Po6Bi5AsSe3 (Cm)

Po6Bi5AsSe3 was derived from Te2As2Se (R-3m; itself a constructed crystal) by replacing Te by Po, then replacing 83.3% of the As by Bi in an ordered pattern.

r2SCAN+D3(BJ): meta-GGA DFT (VASP), gave the structure
HSE06+D3(BJ): hybrid DFT (VASP), at the r2SCAN+D3(BJ) geometry

Computing times, on virtual CPUs of a shared AMD EPYC server
Method | k-points | One run
r2SCAN+D3(BJ) (VASP) | 4×4×3 | 4.8 min on 12 CPUs
SCAN+rVV10 (VASP) | 4×4×3 | 5 min on 12 CPUs
HSE06+D3(BJ) (VASP) | 2×2×2 | 8.1 min on 16 CPUs
One run is the wall time to compute the 15-atom cell from scratch, at fixed geometry with those k-points, plus any analysis of its bands, orbitals and charges, which differs between methods.

Spin-orbit coupling is left out of the properties listed below, though the crystal holds Bi. Spin-orbit coupling splits the 6p bands of Po by 2 eV or more, so the gaps, masses and densities of states of a method without it are rough.

The crystal is monoclinic, Cm (No. 8), with a = 7.491 Å, b = 12.966 Å, c = 10.591 Å, β = 103.7°. Its sites are Bi 4b (0.276, 0.3333, 0.8271), 2a (0.275, 0, 0.8248), 4b (0.056, 0.3331, 0.1669); As 2a (0.068, 0, 0.2012); Se 4b (0.169, 0.1667, 0.0023), 2a (0.663, 0, 0.0013); Po 4b (0.460, 0.3432, 0.3481), 2a (0.430, 0, 0.3484), 2a (0.878, 0, 0.6435), 4b (0.383, 0.1681, 0.6460).

Band gap (eV): r2SCAN+D3(BJ) gives 0.14, HSE06+D3(BJ) gives 0.25
Formation energy (eV/atom): r2SCAN+D3(BJ) gives −0.224
Volume per atom (Å³): r2SCAN+D3(BJ) gives 33.32

The r2SCAN+D3(BJ) gap is so narrow that the bands may be crossed or inverted.

At 0 K, the machine-learned potential PET-MAD-S 1.6+D3(BJ) finds no imaginary vibration in a supercell of 60 atoms. Its r2SCAN+D3(BJ) energy of mixing from Po2As2Se and Po2Bi2Se in the R-3m structure is +5 meV/atom.